Relaxed structures from a DFT study of Cl on O's site in amorphous Ga-Zn oxide (Ga:Zn = 1:5)

They can include metastable forms and reference structures, such as a clean host or a free molecule. Learned potentials proposed many of the starting structures, and made any amorphous part.

A periodic cell (Ga12O78Zn60), relaxed in r2SCAN:
150
Lattice="12.3414 0 0 0 12.3414 0 0 0 12.3414" pbc="T T T"
Zn 3.478 7.574 0.033
O 10.23 4.804 0.097
Zn 6.334 2.635 0.251
Zn 3.122 10.241 0.306
Ga 0.188 11.689 0.318
Zn 2.795 2.757 0.649
O 0.923 3.83 0.569
Zn 6.372 10.959 0.665
O 4.488 11.572 0.677
O 4.85 3.758 0.792
Zn 8.666 7.983 0.841
Zn 11.853 8.267 0.799
O 8.077 2.204 0.881
O 9.475 11.93 0.989
Ga 1.546 5.497 1.057
O 6.903 9.082 1.247
Zn 9.24 3.751 1.405
O 12.294 10.156 1.412
O 12.33 0.706 1.526
O 0.185 6.628 1.487
O 2.828 8.724 1.474
Ga 6.205 7.366 1.573
O 7.771 6.451 1.734
O 10.142 8.581 1.88
Ga 8.351 0.711 1.957
Zn 10.353 10.536 2.025
Zn 0.281 2.712 2.127
Zn 4.514 4.959 2.272
O 6.955 11.916 2.321
O 2.313 2.381 2.416
O 10.995 3.683 2.529
O 2.603 5.31 2.555
Zn 1.422 9.695 2.602
Zn 4.19 11.659 2.649
Zn 11.501 5.558 2.728
O 4.979 6.911 2.839
Zn 1.609 0.67 2.94
Zn 11.108 0.538 3.164
O 8.258 3.909 3.231
Zn 3.822 8.481 3.238
Zn 6.981 10.009 3.17
O 2.292 11.336 3.267
O 9.21 1.196 3.545
Zn 8.206 5.85 3.491
O 5.005 10.033 3.484
O 4.535 0.948 3.56
Ga 9.98 8.159 3.732
Zn 3.689 2.61 3.863
O 4.971 4.13 3.94
O 10.089 6.297 3.911
O 10.388 11.226 3.857
O 0.185 1.464 4.018
Zn 9.804 3.027 4.01
O 8.284 8.782 4.031
Zn 6.172 0.465 4.3
Zn 6.742 3.529 4.347
O 2.159 8.9 4.256
Ga 2.217 5.234 4.384
O 0.433 5.799 4.476
O 11.416 8.682 4.717
Zn 5.177 6.074 4.752
Zn 0.729 7.728 4.916
O 2.34 3.523 5.135
O 7.035 5.837 5.06
O 7.053 11.211 5.057
Zn 8.916 12.143 5.074
Zn 2.288 10.785 5.202
Zn 0.437 2.787 5.314
O 3.39 6.285 5.327
O 6.52 1.993 5.436
Zn 11.278 10.485 5.426
Zn 11.027 5.377 5.544
Zn 5.147 10.387 5.476
O 10.858 3.353 5.565
Zn 8.01 9.622 5.755
O 5.204 8.558 6.093
O 0.613 11.016 6.319
Zn 3.387 7.949 6.414
O 3.729 11.35 6.356
O 9.622 10.597 6.525
Ga 7.702 6.485 6.632
O 8.75 0.939 6.73
O 9.378 5.779 6.806
O 1.453 7.933 6.754
Zn 10.239 2.157 7.002
Ga 7.017 1.545 7.138
O 0.948 2.264 7.126
Zn 2.745 3.219 7.071
O 7.966 8.269 7.14
Zn 0.571 0.338 7.351
O 12.013 5.269 7.391
Zn 0.62 9.486 7.586
Zn 1.329 6.253 7.657
Zn 9.644 9.005 7.801
Zn 4.246 0.091 7.876
O 6.373 6.106 7.896
Zn 5.835 8.183 7.872
O 6.203 0.168 8.094
O 11.112 0.663 8.051
O 2.624 4.87 8.194
Ga 10.328 5.215 8.225
Zn 9.434 11.993 8.175
O 3.674 2.015 8.305
Zn 0.011 3.474 8.298
O 6.85 2.87 8.386
Zn 4.359 5.739 8.448
O 3.902 7.603 8.381
O 10.301 3.405 8.527
O 11.385 8.652 8.484
Zn 6.95 4.671 9.053
O 1.206 0.49 9.293
O 1.418 9.872 9.297
O 9.393 10.324 9.311
Zn 5.132 2.655 9.446
O 1.181 6.873 9.647
Zn 2.589 8.341 9.573
O 6.315 8.812 9.64
Zn 2.195 2.143 9.704
O 10.531 6.102 9.811
O 3.885 11.682 9.806
Zn 6.871 0.406 9.943
O 8.762 0.753 9.932
Zn 11.709 0.96 9.894
O 5.063 4.626 9.905
Ga 11.803 7.454 9.852
Zn 9.141 2.694 10.007
Ga 2.052 11.387 10.046
O 0.772 3.571 10.067
Zn 7.798 9.966 10.104
Zn 1.905 5.119 10.179
Zn 11.086 10.047 10.252
Zn 4.992 10.146 10.308
O 8.242 4.401 10.408
Zn 6.54 7.456 10.938
O 5.829 1.651 11.023
O 10.754 2.097 11.14
O 3.61 9.038 11.111
O 6.619 11.082 11.093
Ga 9.275 5.702 11.183
O 11.427 11.694 11.161
O 3.113 2.022 11.348
O 11.447 8.479 11.307
O 8.405 7.326 11.373
Zn 4.268 0.512 11.54
Zn 9.711 0.428 11.629
Zn 11.754 3.637 11.684
Zn 4.617 4.993 11.692
O 2.708 5.803 11.925
O 1.837 11.467 11.889
O 5.36 6.82 12.292
